Relaxed point defects in B2CSiP2 (Cmc21)

Each is one defect in a periodic cell, named by the atoms that it adds and removes. Nearby atoms may have rearranged, and its site needn't be the most stable one. Unless it was free, the lattice is the bulk crystal's, which may come from another functional.

One interstitial H atom (B24C12HP24Si12, charge +1), loosely relaxed in r2SCAN:
73
Lattice="-9.4509 0 0 -4.7255 -8.1914 0 0 0 10.4407" pbc="T T T"
B -12.577 -7.351 0.033
B -11.059 -4.582 0.023
B -7.851 -4.613 0.026
B -6.339 -1.872 0.019
B -3.114 -1.832 0.024
B -6.471 -7.38 0.086
Si -9.473 -7.337 1.908
Si -4.722 -4.592 1.898
Si -9.455 -1.871 1.897
P -12.645 -7.271 1.983
P -6.281 -7.261 2.018
P -10.994 -4.536 1.974
P -7.92 -4.537 1.979
P -6.27 -1.813 1.969
P -3.192 -1.802 1.978
C -4.732 -6.408 2.54
C -9.458 -3.681 2.548
C -4.736 -0.955 2.548
B -11.075 -6.355 2.633
B -7.866 -6.365 2.64
B -6.343 -3.631 2.626
B -3.12 -3.634 2.627
B -7.849 -0.913 2.625
B -1.617 -0.9 2.637
Si -4.728 -6.344 4.505
Si -9.455 -3.618 4.504
Si -4.731 -0.891 4.503
P -10.996 -6.412 4.582
P -7.921 -6.413 4.591
P -6.273 -3.685 4.58
P -3.183 -3.679 4.577
P -7.913 -0.958 4.576
P -1.543 -0.95 4.591
C -4.724 -4.531 5.148
B -12.567 -7.328 5.221
C -9.457 -7.269 5.16
B -6.333 -7.306 5.246
B -11.059 -4.582 5.238
B -7.846 -4.594 5.241
B -6.334 -1.856 5.234
B -3.119 -1.859 5.235
C -9.452 -1.806 5.157
Si -9.454 -7.336 7.108
Si -4.72 -4.578 7.089
Si -9.448 -1.873 7.105
P -12.618 -7.281 7.166
P -6.265 -7.263 7.201
P -10.99 -4.536 7.186
P -7.915 -4.541 7.195
P -6.265 -1.814 7.183
P -3.187 -1.798 7.186
C -4.699 -6.403 7.742
B -11.066 -6.358 7.847
C -9.453 -3.683 7.768
B -6.338 -3.635 7.846
B -3.113 -3.626 7.843
C -4.731 -0.954 7.768
B -7.843 -0.913 7.841
B -1.607 -0.894 7.841
B -7.854 -6.375 7.861
Si -4.515 -6.238 9.627
Si -9.452 -3.626 9.718
Si -4.744 -0.902 9.717
P -11.018 -6.413 9.802
P -8.023 -6.43 9.812
P -6.273 -3.699 9.794
P -3.16 -3.645 9.795
P -7.913 -0.971 9.792
P -1.527 -0.97 9.782
H -6.022 -6.395 9.923
C -9.514 -7.286 10.391
C -4.696 -4.509 10.376
C -9.448 -1.812 10.38

One interstitial H atom (B24C12HP24Si12, charge -1), relaxed in r2SCAN:
73
Lattice="-9.4509 0 0 -4.7255 -8.1914 0 0 0 10.4407" pbc="T T T"
B -12.569 -7.303 0.01
B -6.33 -7.281 0.032
B -11.057 -4.563 0.026
B -7.837 -4.569 0.033
B -6.335 -1.825 0.015
B -3.118 -1.835 0.022
Si -9.449 -7.304 1.893
Si -4.723 -4.57 1.901
Si -9.446 -1.839 1.893
P -12.633 -7.24 1.964
P -6.262 -7.234 1.976
P -10.988 -4.51 1.974
P -7.906 -4.508 1.981
P -6.261 -1.778 1.965
P -3.184 -1.778 1.975
C -4.726 -0.922 2.547
C -4.722 -6.383 2.556
B -11.061 -6.334 2.63
B -7.843 -6.339 2.637
C -9.447 -3.653 2.552
B -6.335 -3.597 2.64
B -3.116 -3.61 2.636
B -7.834 -0.874 2.62
B -1.61 -0.863 2.628
Si -4.723 -6.315 4.513
Si -9.448 -3.574 4.51
Si -4.722 -0.861 4.506
P -10.996 -6.388 4.582
P -7.911 -6.382 4.59
P -6.264 -3.651 4.593
P -3.175 -3.652 4.591
P -7.895 -0.908 4.569
P -1.527 -0.914 4.576
C -9.424 -1.751 5.126
B -12.565 -7.291 5.239
B -6.327 -7.278 5.248
C -9.449 -7.238 5.164
B -11.043 -4.559 5.243
B -7.841 -4.558 5.249
C -4.717 -4.503 5.168
B -6.327 -1.821 5.241
B -3.107 -1.822 5.237
H -10.919 -2.689 6.426
Si -9.456 -7.31 7.123
Si -4.72 -4.57 7.124
Si -9.586 -1.919 7.067
P -12.639 -7.261 7.198
P -6.266 -7.237 7.203
P -10.987 -4.49 7.185
P -7.911 -4.511 7.209
P -6.279 -1.778 7.197
P -3.152 -1.787 7.187
C -4.726 -6.383 7.771
B -11.072 -6.336 7.85
C -9.432 -3.701 7.821
B -7.883 -0.911 7.824
C -4.729 -0.935 7.769
B -7.844 -6.34 7.85
B -6.336 -3.605 7.855
B -3.123 -3.622 7.864
B -1.615 -0.833 7.894
Si -4.726 -6.321 9.724
Si -9.447 -3.603 9.736
Si -4.728 -0.865 9.713
P -10.996 -6.393 9.796
P -7.911 -6.387 9.804
P -6.268 -3.659 9.808
P -3.185 -3.659 9.805
P -7.919 -0.934 9.776
P -1.544 -0.918 9.816
C -9.45 -7.243 10.384
C -4.725 -4.511 10.392
C -9.454 -1.783 10.388

One interstitial H atom (B24C12HP24Si12, atomic moments summing to 0.5 μB), loosely relaxed in r2SCAN:
73
Lattice="-9.4509 0 0 -4.7255 -8.1914 0 0 0 10.4407" pbc="T T T"
B -12.57 -7.298 0.018
B -6.33 -7.282 0.027
B -11.056 -4.56 0.024
B -7.837 -4.571 0.027
B -6.335 -1.828 0.018
B -3.12 -1.836 0.023
Si -9.447 -7.303 1.897
Si -4.721 -4.571 1.897
Si -9.445 -1.841 1.896
P -12.633 -7.238 1.97
P -6.261 -7.237 1.973
P -10.987 -4.512 1.974
P -7.905 -4.512 1.977
P -6.26 -1.781 1.969
P -3.183 -1.779 1.977
C -9.446 -3.656 2.547
C -4.722 -6.384 2.552
B -11.059 -6.332 2.633
B -7.841 -6.342 2.633
B -6.334 -3.6 2.635
B -3.115 -3.611 2.633
B -7.834 -0.876 2.62
C -4.723 -0.924 2.551
B -1.608 -0.865 2.626
Si -4.719 -6.318 4.505
Si -9.44 -3.584 4.495
Si -4.718 -0.86 4.506
P -10.985 -6.384 4.585
P -7.908 -6.387 4.585
P -6.265 -3.656 4.587
P -3.18 -3.656 4.586
P -7.887 -0.911 4.567
P -1.526 -0.916 4.571
C -9.415 -1.762 5.124
B -12.559 -7.29 5.239
B -6.324 -7.283 5.241
C -9.445 -7.241 5.165
B -7.839 -4.567 5.245
B -11.045 -4.55 5.248
C -4.72 -4.507 5.163
B -6.321 -1.826 5.24
B -3.097 -1.835 5.251
H -1.501 -2.583 6.419
Si -9.459 -7.309 7.119
Si -4.722 -4.571 7.116
Si -9.525 -1.903 7.074
P -12.644 -7.253 7.194
P -6.259 -7.237 7.193
P -10.989 -4.523 7.201
P -7.903 -4.527 7.202
P -6.288 -1.789 7.19
P -3.203 -1.772 7.208
C -4.726 -6.381 7.771
C -9.433 -3.698 7.797
B -7.882 -0.892 7.844
C -4.754 -0.927 7.776
B -7.846 -6.354 7.853
B -11.072 -6.346 7.857
B -6.338 -3.608 7.854
B -3.121 -3.613 7.862
B -1.639 -0.838 7.886
Si -4.725 -6.32 9.726
Si -9.446 -3.602 9.735
Si -4.734 -0.863 9.726
P -10.996 -6.392 9.806
P -7.912 -6.391 9.806
P -6.268 -3.66 9.806
P -3.185 -3.658 9.809
P -7.921 -0.93 9.799
P -1.543 -0.924 9.823
C -9.452 -7.242 10.385
C -4.725 -4.51 10.386
C -9.452 -1.784 10.385
